Relaxed structures: Fm-3m LaSe(100) on P6/mmm NbB2(10-11)

6 cells of LaSe(100) on 8 of NbB2(10-11), with [011] along [10-1-2]; the film is strained by −0.8% and −4.0% in the plane and +0.8% along its normal. The learned potential PET-MAD placed the film on the substrate, for up to three pairs of terminations. DFT then relaxed up to 6 Å on each side of the interface, with the rest of the substrate held and the rest of the film rigid, and the same atoms of each slab alone.

The interface (96 B, 24 La, 48 Nb and 24 Se atoms), relaxed in r2SCAN+rVV10:
192
Lattice="0 8.5368 0 -12.393 0 0 0 0 38.4" pbc="T T F"
B -12.391 1.913 7.631
B -9.293 1.913 7.631
B -6.195 1.913 7.631
B -3.097 1.913 7.631
B -10.842 6.182 7.631
B -7.744 6.182 7.631
B -4.646 6.182 7.631
B -1.548 6.182 7.631
Nb -10.842 0.122 8.021
Nb -7.744 0.122 8.021
Nb -4.645 0.122 8.021
Nb -1.547 0.122 8.021
B -10.843 2.544 8.038
B -7.745 2.544 8.038
B -4.646 2.544 8.038
B -1.548 2.544 8.038
Nb -12.391 4.39 8.021
Nb -9.293 4.39 8.021
Nb -6.195 4.39 8.021
Nb -3.096 4.39 8.021
B -9.294 6.812 8.038
B -6.196 6.812 8.038
B -3.097 6.812 8.038
B 0.001 6.812 8.038
B -10.843 3.641 9.66
B -7.745 3.641 9.66
B -4.646 3.641 9.66
B -1.548 3.641 9.66
B -9.294 7.91 9.66
B -6.196 7.91 9.66
B -3.097 7.91 9.66
B 0.001 7.91 9.66
Nb -12.392 1.806 10.024
Nb -9.293 1.806 10.024
Nb -6.195 1.806 10.024
Nb -3.097 1.806 10.024
Nb -10.843 6.074 10.024
Nb -7.744 6.074 10.024
Nb -4.646 6.074 10.024
Nb -1.548 6.074 10.024
B -9.295 4.215 10.352
B -6.196 4.215 10.352
B -3.098 4.215 10.352
B 0 4.215 10.352
B -10.844 8.483 10.352
B -7.745 8.483 10.352
B -4.647 8.483 10.352
B -1.549 8.483 10.352
B -10.844 1.079 11.75
B -7.746 1.079 11.75
B -4.647 1.079 11.75
B -1.549 1.079 11.75
B -9.295 5.347 11.75
B -6.197 5.347 11.75
B -3.098 5.347 11.75
B 0 5.347 11.75
Nb -10.843 3.492 12.098
Nb -7.745 3.492 12.098
Nb -4.647 3.492 12.098
Nb -1.548 3.492 12.098
Nb -9.294 7.761 12.098
Nb -6.196 7.761 12.098
Nb -3.098 7.761 12.098
Nb 0.001 7.761 12.098
B -9.295 1.624 12.448
B -6.197 1.624 12.448
B -3.098 1.624 12.448
B 0 1.624 12.448
B -10.844 5.892 12.448
B -7.746 5.892 12.448
B -4.647 5.892 12.448
B -1.549 5.892 12.448
B -9.295 2.748 13.839
B -6.197 2.748 13.839
B -3.098 2.748 13.839
B 0 2.748 13.839
B -10.844 7.016 13.839
B -7.746 7.016 13.839
B -4.647 7.016 13.839
B -1.549 7.016 13.839
Nb -10.844 0.903 14.176
Nb -7.743 0.908 14.191
Nb -4.65 0.908 14.19
Nb -1.548 0.903 14.175
Nb -9.296 5.173 14.184
Nb -6.197 5.175 14.167
Nb -3.097 5.174 14.184
Nb 0 5.176 14.195
B -10.843 3.311 14.549
B -7.745 3.312 14.546
B -4.648 3.313 14.546
B -1.55 3.311 14.549
B -9.295 7.58 14.547
B -6.196 7.58 14.547
B -3.098 7.58 14.547
B 0 7.58 14.546
B -9.294 0.191 15.946
B -3.099 0.191 15.945
B 0 0.193 15.939
B -7.747 4.462 15.941
B -4.645 4.462 15.941
B -6.197 0.182 15.956
B -10.844 4.455 15.953
B -1.549 4.454 15.953
Nb -9.291 2.606 16.27
Nb -6.197 2.587 16.286
Nb -3.102 2.608 16.269
Nb 0 2.625 16.268
Nb -10.849 6.861 16.277
Nb -7.749 6.888 16.265
Nb -4.644 6.887 16.264
Nb -1.544 6.86 16.278
B -10.838 0.781 16.609
B -4.654 0.764 16.65
B -1.554 0.782 16.607
B -9.303 5.04 16.628
B -3.09 5.039 16.629
B -6.196 5.055 16.598
B -7.739 0.764 16.652
B 0 5.029 16.666
Nb 0 0.069 18.206
B -10.844 1.886 18.201
B -7.736 1.907 18.159
B -4.657 1.906 18.159
B -1.549 1.885 18.203
Nb -7.745 4.337 18.214
Nb -4.648 4.337 18.216
B -6.196 6.148 18.207
B -9.296 6.165 18.179
B -3.096 6.166 18.176
B -0.001 6.174 18.154
Nb -9.314 0.071 18.269
Nb -3.082 0.071 18.261
Nb -10.819 4.335 18.334
Nb -1.572 4.335 18.338
Nb -6.195 0.064 18.357
B -9.294 2.494 18.617
B -3.099 2.493 18.613
B 0 2.503 18.58
B -7.742 6.763 18.588
B -4.651 6.763 18.589
B -6.196 2.512 18.729
B -10.84 6.776 18.674
B -1.553 6.777 18.681
La -8.138 2.269 21.012
La -4.214 2.263 21.015
La -12.376 6.573 20.994
La -12.366 2.143 21.139
La -8.331 6.45 21.095
La -4.009 6.457 21.087
Se -6.177 0.016 21.465
Se -10.383 4.327 21.501
Se -1.969 4.32 21.493
Se -10.224 0.138 21.63
Se -2.118 0.145 21.642
Se -6.17 4.456 21.687
Se -12.369 2.226 24.425
Se -8.236 2.227 24.391
Se -4.11 2.227 24.394
Se -12.369 6.495 24.379
Se -8.239 6.494 24.416
Se -4.106 6.494 24.414
La -10.299 0.091 24.591
La -6.173 0.089 24.55
La -2.046 0.091 24.595
La -10.31 4.358 24.561
La -6.173 4.361 24.605
La -2.036 4.358 24.559
Se -10.303 0.1 27.542
Se -6.172 0.1 27.542
Se -2.041 0.1 27.542
Se -10.303 4.368 27.542
Se -6.172 4.368 27.542
Se -2.041 4.368 27.542
La -12.369 2.234 27.594
La -8.238 2.234 27.594
La -4.107 2.234 27.594
La -12.369 6.502 27.594
La -8.238 6.502 27.594
La -4.107 6.502 27.594
La -10.304 0.106 30.458
La -6.173 0.106 30.458
La -2.042 0.106 30.458
La -10.304 4.374 30.458
La -6.173 4.374 30.458
La -2.042 4.374 30.458
Se -12.368 2.24 30.786
Se -8.237 2.24 30.786
Se -4.106 2.24 30.786
Se -12.368 6.508 30.786
Se -8.237 6.508 30.786
Se -4.106 6.508 30.786

The strained slab of Fm-3m LaSe(100) alone (24 La and 24 Se atoms), relaxed in r2SCAN+rVV10:
48
Lattice="0 8.5368 0 -12.393 0 0 0 0 23.04" pbc="T T F"
Se -10.302 0.089 6.763
Se -6.171 0.089 6.762
Se -2.04 0.089 6.762
Se -10.302 4.358 6.762
Se -6.171 4.358 6.762
Se -2.041 4.358 6.762
La -12.368 2.224 7.121
La -8.236 2.223 7.121
La -4.106 2.223 7.121
La -12.367 6.492 7.121
La -8.236 6.492 7.121
La -4.106 6.492 7.121
La -10.302 0.086 9.937
La -6.171 0.086 9.937
La -2.04 0.086 9.937
La -10.302 4.354 9.937
La -6.171 4.354 9.937
La -2.04 4.354 9.937
Se -12.367 2.22 10.058
Se -8.236 2.22 10.058
Se -4.106 2.22 10.058
Se -12.368 6.489 10.058
Se -8.237 6.488 10.058
Se -4.106 6.489 10.058
Se -10.301 0.083 13.011
Se -6.17 0.083 13.011
Se -2.039 0.083 13.011
Se -10.301 4.352 13.011
Se -6.17 4.352 13.011
Se -2.039 4.352 13.011
La -12.367 2.217 13.063
La -8.236 2.217 13.063
La -4.104 2.217 13.063
La -12.367 6.486 13.063
La -8.236 6.486 13.063
La -4.104 6.486 13.063
La -10.301 0.089 15.927
La -6.17 0.089 15.927
La -2.039 0.089 15.927
La -10.301 4.358 15.927
La -6.17 4.358 15.927
La -2.039 4.358 15.927
Se -12.366 2.223 16.255
Se -8.235 2.223 16.255
Se -4.104 2.223 16.255
Se -12.366 6.492 16.255
Se -8.235 6.492 16.255
Se -4.104 6.492 16.255
